Relaxed point defects in MgHg2CdSe4 (I-42m)

Each is one defect in a periodic cell, named by the atoms that it adds and removes. Nearby atoms may have rearranged, and its site needn't be the most stable one. Unless it was free, the lattice is the bulk crystal's, which may come from another functional.

One interstitial Ni atom (Cd6Hg12Mg6NiSe24, charge +2, atomic moments summing to 1.8 μB), loosely relaxed in r2SCAN+rVV10:
49
Lattice="3.0485 -9.1456 -6.0374 3.0485 9.1456 -6.0374 9.1456 -3.0485 6.0374" pbc="T T T"
Hg 6.197 -3.008 -9.083
Hg 9.092 -0.025 -9.117
Hg 6.205 3.027 -8.919
Se 7.672 -1.529 -7.468
Se 4.555 1.58 -7.458
Se 4.628 -4.433 -7.439
Mg 9.175 -3.018 -6.062
Cd 6.085 -6.078 -5.993
Mg 3.036 -3.087 -5.983
Mg 15.212 -3.005 -6.02
Cd 6.1 0.009 -6.035
Cd 12.185 0.004 -6.002
Mg 3.109 3.054 -5.995
Se 4.518 -7.627 -4.589
Se 7.731 -4.538 -4.599
Se 10.652 -1.584 -4.565
Se 4.512 -1.517 -4.575
Se 7.681 1.553 -4.606
Se 4.576 4.551 -4.584
Se 13.802 -4.51 -4.548
Hg 6.084 -3.081 -3.134
Hg 9.222 0.045 -3.106
Hg 6.177 3.081 -3.081
Hg 12.27 -3.006 -3.021
Hg 9.035 -5.914 -2.792
Hg 3.226 -0.149 -2.747
Se 7.603 -7.653 -1.498
Se 4.638 1.599 -1.456
Se 7.59 4.644 -1.478
Se 10.636 -10.738 -1.44
Se 4.698 -4.562 -1.429
Se 10.789 -4.575 -1.417
Se 1.425 -1.497 -1.425
Se 7.606 -1.444 -1.411
Se 10.668 1.464 -1.351
Mg 6.138 -6.154 -0.042
Cd 3.049 -3.071 -0.028
Ni 9.175 0.011 -0.003
Mg 6.063 0.097 0.031
Cd 9.148 3.203 0.027
Cd 9.172 -3.12 0.066
Se 4.578 -1.452 1.382
Se 10.597 -1.359 1.444
Se 7.757 1.406 1.419
Se 10.753 -7.674 1.501
Se 7.518 -4.61 1.457
Hg 9.31 -5.953 2.783
Hg 6.012 -2.978 2.961
Hg 9.171 0.034 3.362

One interstitial Ni atom (Cd6Hg12Mg6NiSe24, charge +4, atomic moments summing to 1.7 μB), relaxed in r2SCAN+rVV10:
49
Lattice="3.0485 -9.1456 -6.0374 3.0485 9.1456 -6.0374 9.1456 -3.0485 6.0374" pbc="T T T"
Mg 6.078 0.047 -12.025
Hg 6.168 -3.041 -9.072
Hg 9.093 -0.067 -9.105
Hg 6.18 3.021 -8.918
Se 7.665 -1.563 -7.486
Se 4.539 1.553 -7.485
Se 4.642 -4.447 -7.412
Mg 9.18 -3.038 -6.07
Cd 6.115 0.008 -6.076
Cd 6.107 -6.115 -5.985
Mg 3.042 -3.083 -5.953
Cd 12.222 -0.025 -6.017
Mg 3.114 3.04 -6.016
Cd 6.093 6.082 -6.044
Se 4.538 -7.632 -4.554
Se 7.77 -4.582 -4.596
Se 13.796 -4.546 -4.556
Se 10.701 -1.63 -4.595
Se 4.528 -1.492 -4.578
Se 7.628 1.598 -4.64
Se 4.558 4.542 -4.588
Hg 5.931 -3.279 -3.302
Hg 9.119 -0.041 -3.316
Hg 12.272 -3.058 -3.011
Hg 6.112 3.064 -3.048
Hg 9.053 6.119 -3.047
Hg 9.012 -5.947 -2.741
Hg 3.231 -0.261 -2.677
Se 10.647 -10.771 -1.458
Se 7.598 -7.702 -1.491
Se 4.619 1.553 -1.469
Se 7.575 4.6 -1.491
Se 4.688 -4.563 -1.424
Se 10.802 -4.608 -1.432
Se 1.384 -1.543 -1.405
Se 10.568 1.365 -1.406
Se 7.76 -1.349 -1.345
Mg 6.153 -6.159 -0.055
Cd 9.153 -3.202 0.033
Ni 9.165 0.044 0.042
Mg 6.048 0.056 0.026
Cd 9.164 3.186 -0.007
Se 4.59 -1.482 1.408
Se 10.538 -1.357 1.419
Se 7.758 1.4 1.441
Se 10.747 -7.686 1.515
Se 7.511 -4.629 1.472
Hg 9.289 -5.975 2.789
Hg 9.195 0.022 3.414

One interstitial Ni atom (Cd6Hg12Mg6NiSe24), loosely relaxed in r2SCAN+rVV10:
49
Lattice="3.0485 -9.1456 -6.0374 3.0485 9.1456 -6.0374 9.1456 -3.0485 6.0374" pbc="T T T"
Hg 6.124 -3.005 -9.086
Se 4.536 -4.508 -7.564
Se 7.705 -1.539 -7.545
Se 4.574 1.552 -7.531
Cd 6.053 -6.092 -6.078
Mg 9.161 -3.045 -6.087
Cd 6.125 -0.016 -6.067
Mg 3.127 3.075 -6.088
Cd 12.111 0.112 -6
Mg 9.117 3.09 -6.015
Se 7.655 -4.544 -4.663
Se 4.534 -1.596 -4.668
Se 4.487 -7.633 -4.619
Se 13.704 -4.576 -4.614
Se 10.631 -1.569 -4.606
Se 7.659 1.55 -4.595
Se 4.583 4.615 -4.64
Hg 6.087 -9.06 -3.077
Hg 6.11 -3.064 -3.11
Hg 3.052 -0.072 -3.081
Hg 6.065 3.057 -3.101
Hg 3.056 -6.055 -3.018
Hg 9.099 -6.04 -3.002
Hg 12.197 -3.05 -3.029
Hg 9.175 -0.007 -3.038
Hg 12.223 3.047 -2.943
Hg 9.165 5.921 -2.814
Se 4.53 1.535 -1.569
Se 4.632 -4.563 -1.472
Se 10.664 -4.564 -1.467
Se 7.567 -1.493 -1.526
Se 7.523 -7.52 -1.45
Se 1.553 -1.491 -1.413
Se 10.688 1.478 -1.43
Se 7.563 4.465 -1.385
Se 10.734 -10.59 -1.278
Mg 6.052 0.056 -0.197
Mg 12.145 -6.108 -0.069
Cd 9.059 -3.023 0.028
Mg 12.191 6.04 -0.003
Cd 3.213 -2.964 0.07
Cd 9.072 2.866 0.14
Se 10.801 -1.53 1.339
Se 10.702 -7.546 1.471
Se 7.605 -4.655 1.49
Se 4.756 -1.312 1.488
Se 7.394 1.336 1.539
Ni 6.815 -0.843 2.706
Hg 9.326 -0.114 2.993

One interstitial Ni atom (Cd6Hg12Mg6NiSe24, charge +1, atomic moments summing to 0.9 μB), loosely relaxed in r2SCAN+rVV10:
49
Lattice="3.0485 -9.1456 -6.0374 3.0485 9.1456 -6.0374 9.1456 -3.0485 6.0374" pbc="T T T"
Hg 6.083 -3.023 -9.054
Hg 9.125 0.023 -9.018
Hg 6.161 3.019 -8.995
Se 4.525 -4.486 -7.475
Se 7.642 -1.547 -7.484
Se 4.552 1.569 -7.476
Mg 9.133 -3.034 -6.062
Cd 6.066 -6.039 -6.015
Mg 15.187 -2.983 -6.003
Cd 6.098 0.006 -6.034
Mg 3.145 3.094 -6.023
Se 4.545 -7.638 -4.582
Se 7.722 -4.562 -4.584
Se 4.524 -1.555 -4.586
Se 10.683 -1.61 -4.619
Se 7.647 1.571 -4.581
Se 4.562 4.582 -4.551
Se 13.748 -4.495 -4.549
Hg 9.183 -0.029 -3.194
Hg 6.054 -3.194 -3.135
Hg 9.198 -6.19 -3.024
Hg 6.134 3.089 -3.02
Hg 9.078 6.197 -2.983
Hg 12.186 -3.049 -2.947
Hg 3.182 -0.173 -2.826
Se 10.698 -10.658 -1.462
Se 4.577 1.566 -1.47
Se 7.562 -7.552 -1.439
Se 10.683 -4.629 -1.45
Se 4.59 -4.544 -1.413
Se 1.381 -1.473 -1.442
Se 7.503 -1.464 -1.426
Se 10.678 1.471 -1.387
Se 7.592 4.629 -1.446
Ni 9.432 -0.463 -0.532
Cd 9.128 -9.112 -0.013
Mg 6.073 -6.077 -0.003
Mg 12.15 -6.098 0.021
Cd 9.083 -3.182 0.019
Cd 3.008 -2.976 0.021
Mg 6.05 0.081 0.02
Cd 9.149 3.111 0.038
Se 10.671 -1.442 1.336
Se 10.728 -7.638 1.485
Se 7.492 -4.603 1.523
Se 4.579 -1.426 1.452
Se 7.631 1.469 1.453
Hg 9.201 -6.068 2.888
Hg 9.231 -0.028 3.06

One interstitial Ni atom (Cd6Hg12Mg6NiSe24, charge +3, atomic moments summing to 2.4 μB), relaxed in r2SCAN+rVV10:
49
Lattice="3.0485 -9.1456 -6.0374 3.0485 9.1456 -6.0374 9.1456 -3.0485 6.0374" pbc="T T T"
Hg 6.179 -3.012 -9.063
Hg 9.097 -0.033 -9.119
Hg 6.214 3.043 -8.918
Se 7.675 -1.529 -7.478
Se 4.557 1.594 -7.47
Se 4.632 -4.434 -7.423
Mg 9.184 -3.001 -6.074
Cd 6.126 0.035 -6.069
Mg 3.033 -9.07 -5.996
Cd 6.111 -6.085 -5.994
Mg 3.041 -3.07 -5.967
Mg 3.124 3.059 -6.001
Se 4.541 -7.607 -4.566
Se 7.776 -4.551 -4.599
Se 10.704 -1.602 -4.592
Se 4.525 -1.476 -4.583
Se 7.644 1.615 -4.622
Se 4.561 4.565 -4.581
Se 13.815 -4.507 -4.547
Hg 5.948 -3.24 -3.288
Hg 9.142 -0.016 -3.288
Hg 6.132 3.102 -3.053
Hg 12.297 -3.007 -3.017
Hg 9.029 -5.928 -2.747
Hg 3.201 -0.209 -2.712
Se 10.669 -10.717 -1.451
Se 7.602 -7.667 -1.489
Se 4.622 1.576 -1.48
Se 7.583 4.637 -1.481
Se 10.814 -4.579 -1.436
Se 4.703 -4.533 -1.408
Se 1.391 -1.516 -1.4
Se 10.56 1.378 -1.357
Se 7.764 -1.34 -1.325
Cd 9.174 -9.133 0.029
Mg 6.157 -6.143 -0.045
Cd 9.155 -3.204 0.044
Cd 3.048 -3.039 0.006
Mg 6.039 0.075 0.011
Cd 9.17 3.236 0.015
Ni 9.167 0.039 0.082
Se 4.6 -1.457 1.41
Se 10.582 -1.386 1.437
Se 7.725 1.445 1.432
Se 10.761 -7.662 1.525
Se 7.501 -4.611 1.492
Hg 9.303 -5.948 2.778
Hg 6.019 -2.968 3.013
Hg 9.194 0.057 3.34
